Relaxed surfaces of InNaSe2 (R-3m)

Miller indices refer to the conventional cell with roughly a = 4.0 Å, c = 20.7 Å. A slab's termination, or an adsorbate's site, needn't be the most stable one. Unless it was free, the lattice is the bulk crystal's, which may come from another functional.

A (10-14) slab (5 In, 5 Na and 10 Se atoms), relaxed in r2SCAN+rVV10:
20
Lattice="3.9778 0 0 0 8.2938 0 0 0 26.496" pbc="T T F"
Se 0 4.502 7.258
Na 1.989 2.217 7.451
Se 0 8.188 7.59
In 1.989 6.237 7.762
Na 0 4.135 10.283
In 0 0.028 10.353
Se 1.989 1.926 10.442
Se 1.989 6.363 10.411
Se 0 0.008 13.141
In 1.989 1.908 13.248
Na 1.989 6.055 13.248
Se 0 3.808 13.355
Se 1.989 1.89 16.054
In 0 3.788 16.143
Se 1.989 5.746 16.085
Na 0 7.974 16.213
In 1.989 5.872 18.734
Se 0 3.921 18.906
Na 1.989 1.599 19.045
Se 0 7.607 19.238

A (10-17) slab (14 In, 14 Na and 28 Se atoms), relaxed in r2SCAN+rVV10:
56
Lattice="7.9555 0 0 -1.9889 10.5971 0 0 0 30.5342" pbc="T T F"
Na 0 6.304 7.542
Se 2.008 4.431 8.126
Se 5.949 4.433 8.125
Se 1.982 0.827 8.807
Se 5.975 0.84 8.827
In 3.977 2.623 8.858
In 0.002 2.678 8.851
Na 2.016 9.421 9.685
Na 5.941 9.418 9.693
Se 0 7.266 10.249
Se 3.979 7.241 10.303
In 2.001 5.379 10.711
In 5.955 5.376 10.71
Se 0.002 3.541 11.364
Se 3.977 3.514 11.358
Na 1.982 1.36 11.836
Na 5.974 1.368 11.858
Se 1.982 9.873 12.582
Se 5.973 9.872 12.586
In 0.001 8.008 13.022
In 3.977 7.986 12.963
Se 1.974 6.13 13.39
Se 5.982 6.129 13.392
Na 0.002 4 14.227
Na 3.976 4.004 14.221
Se 1.99 1.867 14.845
Se 5.966 1.876 14.874
In 3.983 0 15.265
In 7.95 0 15.269
Se -0.001 8.73 15.689
Se 3.979 8.721 15.66
Na 1.987 6.597 16.307
Na 5.968 6.593 16.313
Se 0.015 4.467 17.144
Se 3.962 4.468 17.142
In 1.988 2.589 17.512
In 5.967 2.611 17.571
Se 3.971 0.725 17.948
Se 0.007 0.724 17.952
Na 0.007 9.237 18.698
Na 3.971 9.229 18.677
Se 1.987 7.056 19.171
Se 5.967 7.083 19.176
In -0.012 5.219 19.824
In 3.989 5.221 19.824
Se 5.966 3.356 20.232
Se 1.989 3.332 20.286
Na -0.027 1.177 20.85
Na 4.004 1.179 20.841
In 1.987 7.919 21.683
In 5.967 7.974 21.676
Se 0.006 9.77 21.727
Se 3.97 9.757 21.708
Se -0.019 6.166 22.408
Se 3.995 6.165 22.409
Na 1.989 4.293 22.993

A (21-34) slab (9 In, 9 Na and 18 Se atoms), relaxed in r2SCAN+rVV10:
36
Lattice="7.2776 0 0 2.1742 10.2972 0 0 0 25.0111" pbc="T T F"
Se 7.574 9.093 7.219
Se 2.062 4.388 7.344
Na 3.641 1.631 7.367
In 8.57 6.787 7.886
Se 6.098 2.455 8.549
Na 4.643 5.113 8.643
In 9.225 10.292 8.925
Se 3.406 7.864 8.961
In 1.004 3.599 9.745
Se 2.122 1.083 9.808
Na 5.935 8.817 9.864
Se 7.159 6.117 10.011
Na 4.724 2.101 11.085
Se 3.239 4.685 11.243
In 2.26 7.223 11.372
Se 8.292 9.718 11.366
Se 7.25 2.998 12.354
In 1.087 0.539 12.506
Na 5.813 5.687 12.506
Se 4.376 8.377 12.658
Se 3.334 1.657 13.645
In 2.088 4.152 13.64
Se 8.387 6.69 13.768
Na 6.902 9.274 13.926
Se 4.467 5.258 15
Na 5.691 2.558 15.147
Se 2.226 10.292 15.203
In 3.345 7.776 15.266
In 2.401 1.083 16.086
Se 0.942 3.51 16.05
Na 6.983 6.262 16.369
Se 5.528 8.92 16.462
In 3.056 4.588 17.125
Na 7.985 9.744 17.645
Se 2.286 6.987 17.668
Se 4.052 2.281 17.792

A (10-11) slab (10 In, 10 Na and 20 Se atoms), relaxed in r2SCAN+rVV10:
40
Lattice="7.2776 0 0 2.1742 7.6527 0 0 0 31.811" pbc="T T F"
Na 4.946 4.824 7.592
Se 6.284 2.357 8.109
Se 7.45 6.131 8.066
In 7.027 0.082 9.275
In 8.137 3.867 9.262
Se 2.089 1.459 9.922
Se 3.238 5.305 9.884
Na 4.699 2.761 10.648
Na 5.826 6.656 10.632
Se 6.104 0.313 11.75
Se 7.216 4.176 11.743
In 1.114 1.755 12.474
In 2.193 5.577 12.513
Se 3.287 3.21 13.346
Se 4.358 7.024 13.351
Na 4.694 0.733 14.246
Na 5.782 4.562 14.248
Se 7.279 2.069 15.018
Se 8.355 5.895 15.044
In 2.174 3.518 15.905
In 3.261 7.344 15.905
Se 3.271 1.14 16.767
Se 4.347 4.966 16.793
Na 5.844 2.473 17.563
Na 6.932 6.302 17.565
Se 7.268 0.011 18.46
Se 8.339 3.825 18.465
In 2.155 1.458 19.298
In 3.235 5.28 19.337
Se 4.41 2.859 20.068
Se 5.522 6.722 20.061
Na 5.8 0.379 21.179
Na 6.927 4.274 21.163
Se 1.111 1.73 21.927
Se 2.259 5.576 21.889
In 3.489 3.168 22.549
In 4.599 6.953 22.536
Se 4.176 0.904 23.745
Se 5.342 4.678 23.702
Na 6.68 2.211 24.219
